Relaxed structures: Ca2In3

In Ca2In3, one In atom in 18 (site 1 of 2) was replaced by Mg, Zn or Pb. All runs used one cell of 30 atoms, in which the atoms and the lattice relaxed.

Ca2In3 (Fdd2), relaxed in PBEsol:
{"group": "Fdd2", "cell": {"a": 10.833, "b": 15.914, "c": 6.35}, "sites": [["Ca", "16b", 0.0723, 0.3037, 0.4968], ["In", "8a", 0, 0, 0.8365], ["In", "16b", 0.0672, 0.3823, 0.9807]]}

Ca2In3 (Fdd2), relaxed in HSE06:
{"group": "Fdd2", "cell": {"a": 10.99, "b": 16.198, "c": 6.457}, "sites": [["Ca", "16b", 0.0742, 0.3038, 0.498], ["In", "8a", 0, 0, 0.8304], ["In", "16b", 0.0684, 0.3809, 0.9825]]}

Mg substituting for In (site 1 of 2) in Ca2In3 (Fdd2), 1 in 18, relaxed in r2SCAN:
30
Lattice="-5.4909 -8.1308 0 -5.4617 8.111 0 -5.4763 -0.0099 -9.5942" pbc="T T T"
In -8.222 -4.075 -9.1
In -12.93 -2.156 -8.112
In -8.976 2.116 -8.112
Ca -7.389 -0.874 -7.982
Ca -14.516 0.835 -7.982
In -10.953 -0.02 -7.483
In -6.251 1.964 -6.503
In -10.163 6.127 -6.503
Ca -10.077 -3.222 -6.391
Ca -11.829 3.183 -6.391
In -8.207 4.046 -5.881
In -9.024 -6.079 -4.855
In -7.419 -2.072 -4.855
Ca -12.841 -0.883 -4.817
Ca -9.065 0.843 -4.817
Mg -5.476 -0.01 -4.424
In -6.229 -6.19 -3.301
In -10.215 -1.961 -3.301
Ca -4.652 -3.242 -3.202
Ca -6.3 3.223 -3.202
In -8.222 -4.075 -2.729
In -8.948 2.084 -1.708
In -7.467 6.007 -1.708
Ca -7.449 -0.912 -1.589
Ca -3.504 0.892 -1.589
In -10.953 -0.02 -1.076
In -4.727 -1.918 -0.133
In -6.226 1.898 -0.133
Ca -6.288 -4.923 -0.026
Ca -4.664 4.903 -0.026

Mg substituting for In (site 1 of 2) in Ca2In3 (Fdd2), 1 in 18, relaxed in PBEsol:
30
Lattice="-5.4405 -8.0158 0 -5.4112 7.996 0 -5.4259 -0.0099 -9.4953" pbc="T T T"
In -8.146 -4.018 -8.981
In -12.825 -2.159 -8.034
In -8.879 2.119 -8.034
Ca -7.352 -0.866 -7.915
Ca -14.352 0.826 -7.915
In -10.852 -0.02 -7.373
In -6.175 1.902 -6.447
In -10.088 6.074 -6.447
Ca -10.012 -3.176 -6.338
Ca -11.692 3.136 -6.338
In -8.132 3.988 -5.775
In -8.926 -5.97 -4.82
In -7.366 -2.066 -4.82
Ca -12.746 -0.878 -4.781
Ca -8.958 0.839 -4.781
Mg -5.426 -0.01 -4.297
In -6.162 -6.131 -3.281
In -10.131 -1.905 -3.281
Ca -4.636 -3.2 -3.177
Ca -6.216 3.18 -3.177
In -8.146 -4.018 -2.658
In -8.852 2.073 -1.707
In -7.411 5.903 -1.707
Ca -7.408 -0.906 -1.574
Ca -3.444 0.887 -1.574
In -10.852 -0.02 -1.026
In -4.699 -1.865 -0.145
In -6.153 1.846 -0.145
Ca -6.203 -4.858 -0.035
Ca -4.649 4.838 -0.035

Mg substituting for In (site 1 of 2) in Ca2In3 (Fdd2), 1 in 18, relaxed in HSE06:
30
Lattice="-5.5224 -8.1688 0 -5.485 8.1435 0 -5.5037 -0.0127 -9.651" pbc="T T T"
In -8.265 -4.097 -9.158
In -12.995 -2.179 -8.158
In -9.02 2.128 -8.158
Ca -7.434 -0.884 -8.035
Ca -14.581 0.833 -8.035
In -11.007 -0.025 -7.526
In -6.28 1.967 -6.539
In -10.212 6.151 -6.539
Ca -10.124 -3.236 -6.427
Ca -11.891 3.185 -6.427
In -8.246 4.059 -5.911
In -9.081 -6.115 -4.889
In -7.448 -2.079 -4.889
Ca -12.91 -0.897 -4.846
Ca -9.105 0.846 -4.846
Mg -5.504 -0.013 -4.413
In -6.263 -6.226 -3.32
In -10.267 -1.969 -3.32
Ca -4.686 -3.257 -3.221
Ca -6.322 3.232 -3.221
In -8.265 -4.097 -2.762
In -8.989 2.093 -1.717
In -7.503 6.025 -1.717
Ca -7.497 -0.927 -1.601
Ca -3.511 0.902 -1.601
In -11.007 -0.025 -1.085
In -4.752 -1.918 -0.135
In -6.255 1.893 -0.135
Ca -6.316 -4.947 -0.031
Ca -4.691 4.922 -0.031

Zn substituting for In (site 1 of 2) in Ca2In3 (Fdd2), 1 in 18, relaxed in r2SCAN:
30
Lattice="-5.4519 -7.9877 0 -5.4864 8.0115 0 -5.4691 0.0119 -9.6161" pbc="T T T"
In -8.195 -3.982 -9.057
In -12.9 -2.075 -8.144
Ca -7.39 -0.831 -8.053
Ca -14.486 0.878 -8.053
In -8.977 2.123 -8.144
In -10.938 0.024 -7.48
In -6.236 1.853 -6.475
In -10.188 6.182 -6.475
Ca -10.045 -3.143 -6.373
Ca -11.832 3.191 -6.373
In -8.212 4.018 -5.911
In -9.049 -6.068 -4.89
In -7.341 -1.896 -4.89
Ca -12.809 -0.856 -4.818
Ca -9.068 0.904 -4.818
Zn -5.469 0.012 -4.301
In -6.218 -6.07 -3.313
In -10.172 -1.894 -3.313
Ca -4.647 -3.099 -3.233
Ca -6.291 3.123 -3.233
In -8.195 -3.982 -2.789
Ca -7.362 -0.819 -1.652
Ca -3.576 0.843 -1.652
In -8.949 2.139 -1.706
In -7.476 5.897 -1.706
In -10.938 0.024 -1.096
In -4.719 -1.899 -0.113
In -6.219 1.923 -0.113
Ca -6.283 -4.857 -0.025
Ca -4.655 4.88 -0.025

Zn substituting for In (site 1 of 2) in Ca2In3 (Fdd2), 1 in 18, relaxed in PBEsol:
30
Lattice="-5.3993 -7.8889 0 -5.4306 7.9103 0 -5.4149 0.0107 -9.5141" pbc="T T T"
In -8.115 -3.934 -8.931
In -12.786 -2.074 -8.061
In -8.874 2.116 -8.061
Ca -7.345 -0.827 -7.98
Ca -14.315 0.87 -7.98
In -10.83 0.021 -7.361
In -6.16 1.792 -6.418
In -10.101 6.139 -6.418
Ca -9.974 -3.112 -6.315
Ca -11.686 3.155 -6.315
In -8.13 3.966 -5.809
In -8.937 -5.972 -4.85
In -7.292 -1.895 -4.85
Ca -12.708 -0.854 -4.774
Ca -8.952 0.897 -4.774
Zn -5.415 0.011 -4.218
In -6.146 -6.019 -3.289
In -10.083 -1.849 -3.289
Ca -4.631 -3.052 -3.207
Ca -6.199 3.074 -3.207
In -8.115 -3.934 -2.718
In -8.851 2.139 -1.703
In -7.41 5.793 -1.703
Ca -7.307 -0.806 -1.645
Ca -3.523 0.828 -1.645
In -10.83 0.021 -1.049
In -4.687 -1.856 -0.117
In -6.143 1.877 -0.117
Ca -6.202 -4.799 -0.032
Ca -4.628 4.82 -0.032

Zn substituting for In (site 1 of 2) in Ca2In3 (Fdd2), 1 in 18, relaxed in HSE06:
30
Lattice="-5.4866 -8.0317 0 -5.5113 8.0487 0 -5.499 0.0085 -9.6779" pbc="T T T"
In -8.242 -4.007 -9.121
In -12.97 -2.101 -8.193
In -9.025 2.135 -8.193
Ca -7.437 -0.842 -8.106
Ca -14.558 0.876 -8.106
In -10.998 0.017 -7.532
In -6.271 1.865 -6.524
In -10.238 6.201 -6.524
Ca -10.1 -3.161 -6.415
Ca -11.896 3.195 -6.415
In -8.255 4.033 -5.944
In -9.104 -6.103 -4.924
In -7.38 -1.912 -4.924
Ca -12.878 -0.871 -4.85
Ca -9.117 0.905 -4.85
Zn -5.499 0.009 -4.307
In -6.256 -6.108 -3.332
Ca -4.677 -3.123 -3.251
In -10.229 -1.907 -3.332
Ca -6.321 3.14 -3.251
In -8.242 -4.007 -2.82
Ca -7.42 -0.84 -1.654
Ca -3.578 0.857 -1.654
In -8.994 2.145 -1.713
In -7.516 5.92 -1.713
In -10.998 0.017 -1.106
In -4.744 -1.901 -0.116
In -6.254 1.918 -0.116
Ca -6.313 -4.883 -0.031
Ca -4.685 4.9 -0.031

Pb substituting for In (site 1 of 2) in Ca2In3 (Fdd2), 1 in 18, relaxed in r2SCAN:
30
Lattice="-5.5002 -8.0522 0 -5.4782 8.0371 0 -5.4892 -0.0075 -9.6376" pbc="T T T"
In -8.239 -4.034 -9.134
In -12.992 -2.122 -8.133
Ca -7.437 -0.882 -8.05
Ca -14.52 0.852 -8.05
In -8.965 2.092 -8.133
In -10.978 -0.015 -7.541
Ca -10.212 -3.145 -6.465
In -6.208 1.92 -6.542
Ca -11.745 3.115 -6.465
In -10.249 6.102 -6.542
In -8.228 4.011 -5.901
In -8.938 -5.855 -4.963
In -7.541 -2.212 -4.963
Ca -12.914 -0.865 -4.837
Ca -9.043 0.835 -4.837
Pb -5.489 -0.008 -4.221
In -6.243 -6.145 -3.331
In -10.236 -1.922 -3.331
Ca -4.673 -3.189 -3.22
Ca -6.305 3.174 -3.22
In -8.239 -4.034 -2.654
In -8.975 2.077 -1.724
In -7.481 5.945 -1.724
Ca -7.446 -0.896 -1.586
Ca -3.532 0.88 -1.586
In -10.978 -0.015 -1.082
In -4.75 -1.925 -0.128
In -6.229 1.91 -0.128
Ca -6.308 -4.896 -0.01
Ca -4.671 4.881 -0.01

Pb substituting for In (site 1 of 2) in Ca2In3 (Fdd2), 1 in 18, relaxed in PBEsol:
30
Lattice="-5.4472 -7.9519 0 -5.4271 7.9383 0 -5.4372 -0.0068 -9.5299" pbc="T T T"
In -8.161 -3.983 -8.993
In -12.882 -2.123 -8.058
In -8.867 2.095 -8.058
Ca -7.392 -0.869 -7.963
Ca -14.357 0.842 -7.963
In -10.874 -0.014 -7.421
In -6.138 1.876 -6.483
In -10.163 6.048 -6.483
Ca -10.138 -3.103 -6.399
Ca -11.61 3.075 -6.399
In -8.151 3.962 -5.799
In -8.843 -5.757 -4.914
In -7.479 -2.209 -4.914
Ca -12.817 -0.853 -4.794
Ca -8.932 0.826 -4.794
Pb -5.437 -0.007 -4.144
In -6.17 -6.092 -3.303
In -10.152 -1.874 -3.303
Ca -4.654 -3.15 -3.193
Ca -6.22 3.136 -3.193
In -8.161 -3.983 -2.584
In -8.877 2.076 -1.715
In -7.424 5.849 -1.715
Ca -7.406 -0.885 -1.575
Ca -3.469 0.871 -1.575
In -10.874 -0.014 -1.03
In -4.717 -1.875 -0.139
In -6.157 1.862 -0.139
Ca -6.216 -4.837 -0.016
Ca -4.658 4.823 -0.016

Pb substituting for In (site 1 of 2) in Ca2In3 (Fdd2), 1 in 18, relaxed in HSE06:
30
Lattice="-5.5273 -8.0824 0 -5.5108 8.0712 0 -5.5191 -0.0056 -9.6884" pbc="T T T"
In -8.283 -4.047 -9.177
In -13.064 -2.133 -8.178
In -9.012 2.111 -8.178
Ca -7.483 -0.883 -8.092
Ca -14.593 0.86 -8.092
In -11.038 -0.011 -7.59
In -6.241 1.924 -6.571
In -10.308 6.136 -6.571
Ca -10.275 -3.148 -6.498
Ca -11.801 3.125 -6.498
In -8.274 4.03 -5.935
In -8.985 -5.871 -4.99
In -7.581 -2.223 -4.99
Ca -12.987 -0.865 -4.864
Ca -9.089 0.843 -4.864
Pb -5.519 -0.006 -4.252
In -6.275 -6.171 -3.347
In -10.29 -1.923 -3.347
Ca -4.703 -3.196 -3.238
Ca -6.335 3.184 -3.238
In -8.283 -4.047 -2.668
In -9.025 2.093 -1.73
In -7.524 5.967 -1.73
Ca -7.488 -0.898 -1.595
Ca -3.55 0.887 -1.595
In -11.038 -0.011 -1.089
In -4.773 -1.932 -0.127
In -6.265 1.921 -0.127
Ca -6.332 -4.92 -0.009
Ca -4.706 4.908 -0.009
